Relaxed structures from a DFT study of these cases:
- the reaction Hf(NH3)* + NH3(g) → Hf(NH3)2* at a top Hf atom (originally bonded to 6 F) on HfF4(100)
- the reaction Hf(NH3)2* + 4 F* → Hf vacancy + HfF4(NH3)2(g) at a top Hf atom (originally bonded to 6 F) on HfF4(100)
- the reaction Hf* + 4 F* → Hf vacancy + HfF4(g) at a top Hf atom (originally bonded to 6 F) on HfF4(100)
- the reaction Hf* + 4 F* + 2 NH3(g) → Hf vacancy + HfF4(NH3)2(g) at a top Hf atom (originally bonded to 6 F) on HfF4(100)
- the etch reaction HfF4(s) + 2 NH3(g) → HfF4(NH3)2(g) of bulk HfF4 (C2/c)
- a top Hf atom (originally bonded to 6 F) carrying 1 NH3 on HfF4(100)
- a top Hf atom (originally bonded to 6 F) carrying 2 NH3 on HfF4(100)

They can include metastable forms and reference structures, such as a clean host or a free molecule. Learned potentials proposed many of the starting structures, and made any amorphous part.

A slab (F128H6Hf32N2), relaxed in r2SCAN+rVV10 with the first 54 atoms held:
168
Lattice="12.5099 0 0 -3.1301 12.1119 0 0 0 32.5" pbc="T T F"
F 6.862 3.337 6
F -0.847 4.198 6.009
F -0.958 9.393 6
F 3.844 10.254 6.009
F 12.185 1.041 6.611
F 3.534 3.062 6.595
F 4.365 7.097 6.611
F 8.224 9.118 6.595
F 9.27 5.714 6.898
F 1.45 11.769 6.898
F 7.005 0.626 7.086
F -0.815 6.682 7.086
F 9.272 3.13 7.294
F 1.452 9.186 7.294
Hf 7.364 2.529 7.61
Hf 10.753 4.718 7.566
Hf -0.456 8.585 7.61
Hf 2.933 10.774 7.566
F 1.586 2.205 8.095
F 6.276 8.261 8.095
F 4.196 5.037 8.199
F 8.885 11.093 8.199
F 5.468 2.561 8.308
F 10.158 8.617 8.308
F 11.482 2.902 8.389
F 3.661 8.958 8.389
Hf -0.117 1.059 8.47
Hf 3.429 3.119 8.461
Hf 4.573 7.115 8.47
Hf 8.118 9.175 8.461
F 7.421 4.031 8.985
F -0.319 5.206 9.028
F -0.399 10.087 8.985
F 4.371 11.262 9.028
F 1.973 4.347 9.243
F 6.662 10.404 9.243
F 10.512 0.708 9.254
F 3.602 1.217 9.28
F 8.157 1.512 9.276
F 6.129 6.044 9.302
F 2.691 6.764 9.254
F 8.292 7.274 9.28
F 0.337 7.568 9.277
F -1.691 12.1 9.302
F 9.638 5.04 9.384
F 1.818 11.096 9.384
F 0.243 1.979 10.409
F 4.248 3.604 10.396
Hf 7.881 5.522 10.368
Hf 1.084 5.927 10.354
F 4.932 8.034 10.41
F 8.938 9.661 10.396
Hf 0.06 11.578 10.368
Hf 5.774 11.983 10.354
F 7.157 0.312 11.42
F 0.61 4.201 11.449
F 6.287 4.602 11.416
F 2.78 5.402 11.412
F -0.663 6.348 11.417
F -1.537 10.652 11.408
F 7.471 11.459 11.41
F 4.672 0.404 11.49
F 2.289 0.916 11.521
F 9.426 1.509 11.528
F 8.655 3.905 11.457
F 9.351 6.441 11.511
F 6.979 6.983 11.519
F 1.624 7.573 11.51
F 0.836 9.982 11.478
F 5.302 10.261 11.455
F 0.01 0.387 12.347
Hf 0.915 2.276 12.337
F 2.785 3.079 12.346
Hf 4.386 4.429 12.311
F 4.69 6.451 12.346
Hf 5.603 8.325 12.334
Hf 9.077 10.483 12.306
F 7.469 9.145 12.373
F 11.42 2.559 12.718
F 3.604 8.635 12.704
F 9.851 8.624 12.729
F 5.165 2.574 12.753
F 10.354 4.745 13.048
Hf 5.95 0.708 13.107
F 7.546 2.063 13.134
Hf 9.424 2.879 13.124
Hf 10.658 6.765 13.115
F -0.267 8.12 13.055
Hf 1.612 8.917 13.132
F 2.495 10.811 13.075
F 0.901 3.631 13.926
F 5.688 4.783 13.934
F 5.58 9.667 13.941
F -2.117 10.81 13.921
F 4.456 11.817 13.938
F 3.995 0.498 13.96
F 9.725 0.988 14.034
F 1.615 1.227 14.031
F 8.093 4.211 14.006
F 3.177 4.888 13.955
F -0.241 5.8 14.008
F 8.755 6.573 14.028
F 1.903 7.037 14.017
F 6.302 7.274 14.038
F 7.862 10.989 13.962
F 0.258 10.191 14.072
F 10.195 3.211 15.038
F -1.705 7.59 15.029
F 2.394 9.258 15.045
F 6.035 1.401 15.055
Hf 1.473 5.265 15.102
Hf 7.141 5.702 15.118
Hf 6.11 11.327 15.059
Hf -0.671 11.74 15.087
F 7.061 9.738 15.999
F 0.661 0.02 16.107
F 8.287 0.761 16.126
F 2.307 3.624 16.065
F 6.745 3.857 16.135
F -0.141 4.415 16.184
F 8.861 5.164 16.245
F 0.548 6.823 16.215
F 4.558 10.449 16.214
F 1.129 11.286 16.171
F 5.448 5.963 16.297
F -1.114 10.027 16.251
F 2.834 1.135 16.429
F 2.891 6.012 16.352
F 7.602 7.247 16.363
F 10.559 0.001 16.478
Hf -0.927 8.067 16.947
Hf 6.86 1.993 16.959
Hf 10.464 4.1 16.963
Hf 2.648 10.161 16.986
F 4.844 2.445 17.095
F 11.512 2.278 17.15
F 3.467 8.291 17.237
F 9.596 8.445 17.167
F 0.924 9.005 17.23
F 8.804 2.849 17.251
F 10.878 6.117 17.251
F 6.225 0.079 17.409
Hf 12.022 0.436 17.831
Hf 7.625 8.85 17.813
Hf 2.868 2.647 17.881
F 5.793 7.954 17.867
Hf 4.254 6.51 18.022
F 9.016 10.57 18.12
F 3.827 4.476 18.241
F 1.293 1.163 18.373
F 1.383 3.707 18.524
H 6.492 4.63 18.591
H 1.46 5.748 18.551
F 6.608 10.274 18.597
F 6.802 2.414 18.805
F 10.525 4.076 18.839
H 1.624 7.376 18.794
F -0.825 8.047 18.834
N 2.085 6.475 18.892
F 2.591 10.129 18.866
N 6.101 5.468 19.013
H 6.864 6.123 19.191
F 8.054 7.726 19.3
F 11.172 0.732 19.474
F 3.606 1.964 19.477
F 4.324 7.144 19.829
H 5.779 5.174 19.932
H 2.176 6.325 19.892

A slab (F128H6Hf32N2), relaxed in r2SCAN+rVV10 with the first 54 atoms held:
168
Lattice="12.5099 0 0 -3.1301 12.1119 0 0 0 32.5" pbc="T T F"
F 6.862 3.337 6
F -0.847 4.198 6.009
F -0.958 9.393 6
F 3.844 10.254 6.009
F 12.185 1.041 6.611
F 3.534 3.062 6.595
F 4.365 7.097 6.611
F 8.224 9.118 6.595
F 9.27 5.714 6.898
F 1.45 11.769 6.898
F 7.005 0.626 7.086
F -0.815 6.682 7.086
F 9.272 3.13 7.294
F 1.452 9.186 7.294
Hf 7.364 2.529 7.61
Hf 10.753 4.718 7.566
Hf -0.456 8.585 7.61
Hf 2.933 10.774 7.566
F 1.586 2.205 8.095
F 6.276 8.261 8.095
F 4.196 5.037 8.199
F 8.885 11.093 8.199
F 5.468 2.561 8.308
F 10.158 8.617 8.308
F 11.482 2.902 8.389
F 3.661 8.958 8.389
Hf -0.117 1.059 8.47
Hf 3.429 3.119 8.461
Hf 4.573 7.115 8.47
Hf 8.118 9.175 8.461
F 7.421 4.031 8.985
F -0.319 5.206 9.028
F -0.399 10.087 8.985
F 4.371 11.262 9.028
F 1.973 4.347 9.243
F 6.662 10.404 9.243
F 10.512 0.708 9.254
F 3.602 1.217 9.28
F 8.157 1.512 9.276
F 6.129 6.044 9.302
F 2.691 6.764 9.254
F 8.292 7.274 9.28
F 0.337 7.568 9.277
F -1.691 12.1 9.302
F 9.638 5.04 9.384
F 1.818 11.096 9.384
F 0.243 1.979 10.409
F 4.248 3.604 10.396
Hf 7.881 5.522 10.368
Hf 1.084 5.927 10.354
F 4.932 8.034 10.41
F 8.938 9.661 10.396
Hf 0.06 11.578 10.368
Hf 5.774 11.983 10.354
F 7.158 0.31 11.422
F 0.611 4.201 11.449
F 6.287 4.603 11.415
F 2.782 5.403 11.412
F -0.663 6.347 11.417
F -1.537 10.652 11.409
F 7.471 11.46 11.409
F 4.672 0.403 11.491
F 2.289 0.916 11.521
F 9.427 1.51 11.527
F 8.654 3.908 11.462
F 9.351 6.441 11.512
F 6.979 6.983 11.518
F 1.623 7.572 11.511
F 0.835 9.981 11.477
F 5.301 10.261 11.454
F 0.009 0.387 12.347
Hf 0.915 2.275 12.337
F 2.784 3.079 12.347
Hf 4.386 4.429 12.31
F 4.691 6.451 12.349
Hf 5.603 8.327 12.333
Hf 9.076 10.483 12.308
F 7.469 9.146 12.371
F 11.42 2.559 12.719
F 3.603 8.635 12.701
F 9.85 8.624 12.732
F 5.164 2.574 12.751
Hf 5.949 0.709 13.11
F 7.545 2.063 13.13
Hf 9.423 2.877 13.127
F 10.35 4.746 13.055
Hf 10.659 6.765 13.116
F -0.268 8.12 13.054
Hf 1.612 8.917 13.132
F 2.494 10.81 13.074
F 0.9 3.628 13.926
F 5.691 4.78 13.932
F 5.577 9.668 13.939
F -2.117 10.81 13.922
F 4.45 11.817 13.947
F 3.996 0.497 13.964
F 9.72 0.986 14.035
F 1.617 1.226 14.031
F 8.091 4.203 14.018
F 3.178 4.889 13.954
F -0.239 5.799 14.006
F 8.753 6.573 14.027
F 1.902 7.038 14.018
F 6.308 7.278 14.034
F 7.861 10.99 13.961
F 0.258 10.187 14.076
F 10.196 3.206 15.042
F -1.704 7.586 15.03
F 2.4 9.258 15.043
F 6.037 1.413 15.053
Hf 1.473 5.262 15.101
Hf 7.141 5.706 15.113
Hf 6.109 11.326 15.063
Hf -0.671 11.739 15.09
F 7.067 9.735 15.993
F 0.662 0.022 16.11
F 8.287 0.759 16.134
F 2.306 3.62 16.06
F 6.737 3.877 16.163
F -0.141 4.411 16.184
F 8.865 5.17 16.244
F 0.546 6.817 16.216
F 4.562 10.442 16.216
F 1.126 11.28 16.171
F 5.431 5.989 16.265
F -1.117 10.026 16.253
F 2.835 1.133 16.433
F 2.884 6.009 16.354
F 7.595 7.239 16.378
F 10.564 0.003 16.473
Hf 6.857 1.993 16.968
Hf 10.463 4.101 16.964
Hf -0.925 8.066 16.95
Hf 2.648 10.157 16.983
F 4.844 2.44 17.101
F 11.505 2.279 17.165
F 8.795 2.858 17.248
F 3.472 8.287 17.241
F 9.594 8.435 17.169
F 0.926 9.001 17.221
F 10.884 6.115 17.26
F 6.221 0.071 17.398
Hf 12.02 0.434 17.833
Hf 7.627 8.855 17.816
Hf 2.865 2.651 17.883
F 5.794 7.961 17.886
Hf 4.265 6.505 18.015
F 9.026 10.567 18.118
F 3.839 4.477 18.23
H 6.761 4.918 18.31
F 1.289 1.174 18.374
H 1.403 5.919 18.44
F 1.393 3.724 18.525
F 6.611 10.298 18.57
F 6.812 2.357 18.82
F 10.497 4.081 18.842
F -0.827 8.056 18.837
N 6.167 5.466 18.923
N 2.102 6.49 18.903
F 2.586 10.118 18.866
H 1.737 7.436 18.992
F 8.051 7.777 19.335
H 6.76 6.168 19.367
F 11.172 0.719 19.478
F 3.607 1.982 19.483
H 5.875 4.822 19.655
F 4.357 7.059 19.845
H 2.172 6.13 19.85

A slab (F128H6Hf32N2), relaxed in r2SCAN+rVV10 with the first 54 atoms held:
168
Lattice="12.5099 0 0 -3.1301 12.1119 0 0 0 32.5" pbc="T T F"
F 6.862 3.337 6
F -0.847 4.198 6.009
F -0.958 9.393 6
F 3.844 10.254 6.009
F 12.185 1.041 6.611
F 3.534 3.062 6.595
F 4.365 7.097 6.611
F 8.224 9.118 6.595
F 9.27 5.714 6.898
F 1.45 11.769 6.898
F 7.005 0.626 7.086
F -0.815 6.682 7.086
F 9.272 3.13 7.294
F 1.452 9.186 7.294
Hf 7.364 2.529 7.61
Hf 10.753 4.718 7.566
Hf -0.456 8.585 7.61
Hf 2.933 10.774 7.566
F 1.586 2.205 8.095
F 6.276 8.261 8.095
F 4.196 5.037 8.199
F 8.885 11.093 8.199
F 5.468 2.561 8.308
F 10.158 8.617 8.308
F 11.482 2.902 8.389
F 3.661 8.958 8.389
Hf -0.117 1.059 8.47
Hf 3.429 3.119 8.461
Hf 4.573 7.115 8.47
Hf 8.118 9.175 8.461
F 7.421 4.031 8.985
F -0.319 5.206 9.028
F -0.399 10.087 8.985
F 4.371 11.262 9.028
F 1.973 4.347 9.243
F 6.662 10.404 9.243
F 10.512 0.708 9.254
F 3.602 1.217 9.28
F 8.157 1.512 9.276
F 6.129 6.044 9.302
F 2.691 6.764 9.254
F 8.292 7.274 9.28
F 0.337 7.568 9.277
F -1.691 12.1 9.302
F 9.638 5.04 9.384
F 1.818 11.096 9.384
F 0.243 1.979 10.409
F 4.248 3.604 10.396
Hf 7.881 5.522 10.368
Hf 1.084 5.927 10.354
F 4.932 8.034 10.41
F 8.938 9.661 10.396
Hf 0.06 11.578 10.368
Hf 5.774 11.983 10.354
F 7.151 0.332 11.403
F 8.67 3.897 11.442
F 0.604 4.199 11.445
F 6.293 4.599 11.421
F 2.771 5.394 11.411
F -0.658 6.357 11.415
F -1.537 10.643 11.407
F 7.46 11.454 11.43
F 4.67 0.401 11.492
F 2.282 0.905 11.527
F 9.423 1.507 11.528
F 9.352 6.435 11.515
F 6.977 6.982 11.516
F 1.635 7.58 11.504
F 0.849 9.983 11.468
F 5.292 10.264 11.468
F -0.001 0.381 12.347
Hf 0.913 2.278 12.337
F 2.787 3.066 12.339
Hf 4.382 4.426 12.308
F 4.68 6.448 12.321
Hf 5.603 8.322 12.334
Hf 9.077 10.477 12.307
F 7.467 9.141 12.36
F 11.422 2.556 12.723
F 3.615 8.643 12.738
F 9.849 8.623 12.735
F 5.174 2.573 12.758
F -0.27 8.136 13.05
Hf 5.958 0.706 13.1
Hf 9.429 2.884 13.119
F 10.379 4.743 13.05
Hf 10.665 6.768 13.123
Hf 1.609 8.919 13.124
F 2.506 10.813 13.094
F 7.552 2.071 13.167
F 0.9 3.636 13.92
F 8.098 4.261 13.932
F 5.664 4.786 13.936
F 3.161 4.882 13.936
F -2.117 10.807 13.913
F 4.515 11.81 13.86
F 3.984 0.519 13.951
F 9.756 0.984 14.019
F 1.59 1.226 14.035
F -0.213 5.816 13.984
F 8.777 6.581 14.023
F 1.909 7.047 14.002
F 6.28 7.24 14.016
F 5.626 9.634 13.984
F 0.26 10.223 14.028
F 7.873 10.923 14.016
F -1.669 7.566 15.049
Hf 6.11 11.342 15.048
F 6.054 1.295 15.061
F 10.139 3.221 15.055
Hf 1.469 5.278 15.104
Hf 7.15 5.688 15.095
F 2.32 9.26 15.065
Hf -0.671 11.74 15.068
F 6.792 3.763 16
F 8.286 0.752 16.13
F 2.272 3.651 16.067
F -0.187 4.449 16.145
F 4.462 10.498 16.13
F -2.468 12.07 16.111
F 2.982 6.054 16.25
F 0.597 6.838 16.233
F 7.618 7.336 16.199
F -1.058 9.997 16.215
F 1.12 11.318 16.177
F 8.829 5.181 16.278
F 6.902 9.854 16.277
F 10.587 0.103 16.398
F 2.785 1.151 16.407
F 5.551 5.852 16.391
Hf 6.853 1.993 16.96
F 4.847 2.384 17.018
Hf 10.45 4.119 16.986
Hf -0.882 8.059 16.986
Hf 2.622 10.178 16.974
F 9.627 8.492 17.129
F 11.554 2.324 17.166
F 3.491 8.33 17.165
F 8.809 2.837 17.276
F 10.881 6.135 17.29
F 0.938 9.038 17.33
F 6.224 0.085 17.466
Hf 12.022 0.461 17.795
F 5.809 7.89 17.773
Hf 7.691 8.699 17.842
Hf 2.869 2.649 17.866
Hf 4.179 6.523 17.967
F 3.887 4.43 18.077
F 8.812 10.58 18.072
F 1.298 1.089 18.402
F 1.387 3.635 18.545
F 6.743 2.54 18.78
F 2.478 6.424 18.834
F 10.496 4.078 18.859
H 6.077 4.617 18.949
F 8.149 7.181 18.943
F -0.958 8.185 18.862
F 2.769 10.121 18.881
N 5.821 5.541 19.298
F 6.854 9.576 19.338
F 11.033 0.692 19.377
F 3.659 1.964 19.443
H 6.686 6.085 19.361
H 3.64 8.653 19.682
N 4.296 7.889 19.862
H 5.193 8.332 20.051
H 5.507 5.367 20.249
H 3.96 7.438 20.707

A slab (F128H6Hf32N2), relaxed in r2SCAN+rVV10 with the first 54 atoms held:
168
Lattice="12.5099 0 0 -3.1301 12.1119 0 0 0 32.5" pbc="T T F"
F 6.862 3.337 6
F -0.847 4.198 6.009
F -0.958 9.393 6
F 3.844 10.254 6.009
F 12.185 1.041 6.611
F 3.534 3.062 6.595
F 4.365 7.097 6.611
F 8.224 9.118 6.595
F 9.27 5.714 6.898
F 1.45 11.769 6.898
F 7.005 0.626 7.086
F -0.815 6.682 7.086
F 9.272 3.13 7.294
F 1.452 9.186 7.294
Hf 7.364 2.529 7.61
Hf 10.753 4.718 7.566
Hf -0.456 8.585 7.61
Hf 2.933 10.774 7.566
F 1.586 2.205 8.095
F 6.276 8.261 8.095
F 4.196 5.037 8.199
F 8.885 11.093 8.199
F 5.468 2.561 8.308
F 10.158 8.617 8.308
F 11.482 2.902 8.389
F 3.661 8.958 8.389
Hf -0.117 1.059 8.47
Hf 3.429 3.119 8.461
Hf 4.573 7.115 8.47
Hf 8.118 9.175 8.461
F 7.421 4.031 8.985
F -0.319 5.206 9.028
F -0.399 10.087 8.985
F 4.371 11.262 9.028
F 1.973 4.347 9.243
F 6.662 10.404 9.243
F 10.512 0.708 9.254
F 3.602 1.217 9.28
F 8.157 1.512 9.276
F 6.129 6.044 9.302
F 2.691 6.764 9.254
F 8.292 7.274 9.28
F 0.337 7.568 9.277
F -1.691 12.1 9.302
F 9.638 5.04 9.384
F 1.818 11.096 9.384
F 0.243 1.979 10.409
F 4.248 3.604 10.396
Hf 7.881 5.522 10.368
Hf 1.084 5.927 10.354
F 4.932 8.034 10.41
F 8.938 9.661 10.396
Hf 0.06 11.578 10.368
Hf 5.774 11.983 10.354
F 7.144 0.354 11.402
F 8.644 3.866 11.401
F 2.798 5.405 11.416
F -0.662 6.315 11.412
F 6.964 7.035 11.404
F -1.526 10.642 11.411
F 7.484 11.478 11.402
F 4.672 0.396 11.49
F 2.288 0.921 11.519
F 0.63 4.192 11.452
F 6.278 4.631 11.451
F 1.654 7.565 11.503
F 0.856 9.992 11.487
F 5.297 10.277 11.469
F 9.393 1.498 11.559
F 9.3 6.435 11.579
F 0.023 0.379 12.349
Hf 0.904 2.269 12.338
Hf 4.379 4.426 12.335
Hf 5.623 8.315 12.33
F 7.466 9.18 12.329
Hf 9.084 10.482 12.295
F 2.78 3.077 12.38
F 4.697 6.457 12.419
F 11.406 2.536 12.723
F 3.611 8.639 12.71
F 9.827 8.624 12.743
F 5.164 2.56 12.776
F -0.261 8.116 12.942
F 10.406 4.734 12.958
Hf 5.962 0.693 13.1
Hf 9.401 2.926 13.109
Hf 10.659 6.781 13.137
Hf 1.615 8.901 13.125
F 2.494 10.807 13.117
F 7.536 2.095 13.245
F 8.078 4.415 13.82
F 6.628 7.197 13.826
F 4.562 11.785 13.801
F 3.952 0.466 13.918
F 0.838 3.639 13.922
F -2.102 10.804 13.931
F 1.603 1.236 14.048
F 5.614 4.754 13.994
F 3.118 4.887 13.98
F 1.834 7.018 14.044
F 5.63 9.584 13.983
F 7.881 10.983 13.96
F 9.768 1.032 14.058
F -0.315 5.809 14.106
F 0.253 10.123 14.12
F 9 6.555 14.282
F 10.085 3.3 15.038
F -1.523 7.815 14.992
F 2.41 9.227 15.036
Hf 6.133 11.347 15.016
F 6.024 1.117 15.082
Hf 1.406 5.226 15.114
Hf -0.653 11.725 15.084
Hf 7.088 5.69 15.178
F 5.123 6.61 15.622
F 6.864 3.534 15.733
F 0.665 0.033 16.106
F 8.3 0.744 16.102
F 2.226 3.553 16.053
F 7.048 9.804 16.061
F 4.562 10.466 16.146
F -0.182 4.376 16.225
F 1.184 11.263 16.156
F 0.581 6.779 16.298
F 7.571 7.367 16.299
F 8.715 5.116 16.357
F 2.837 5.908 16.42
F -1.068 10.088 16.364
F 10.566 0.041 16.467
F 2.853 1.08 16.457
Hf 6.865 1.955 16.95
Hf -0.876 8.081 16.946
Hf 2.702 10.133 16.946
F 4.853 2.401 16.953
Hf 10.389 4.131 16.983
F 10.801 6.155 17.072
F 3.554 8.235 17.071
F 11.421 2.308 17.201
F 6.296 5.38 17.178
F 9.643 8.45 17.213
F 8.795 2.809 17.334
F 0.986 8.986 17.263
F 6.263 0.028 17.479
Hf 4.511 6.423 17.565
Hf 12.03 0.478 17.795
Hf 2.944 2.665 17.84
Hf 7.687 8.861 17.807
F 4.049 4.444 18.029
F 5.794 7.958 17.96
F 9.019 10.597 18.077
F 1.251 1.36 18.311
H 2.005 7.221 18.574
F 1.683 3.892 18.664
F 6.652 10.214 18.693
F 6.699 2.472 18.768
F -0.765 7.92 18.834
F 2.799 9.956 18.834
F 10.514 4.211 18.856
N 2.726 6.679 19.048
H 2.31 5.768 19.257
F 8.023 7.701 19.301
F 3.69 1.901 19.399
F 11.281 0.681 19.505
H 5.846 4.936 19.55
N 5.565 5.914 19.608
H 6.424 6.461 19.692
H 2.885 7.171 19.922
H 5.062 6.015 20.483
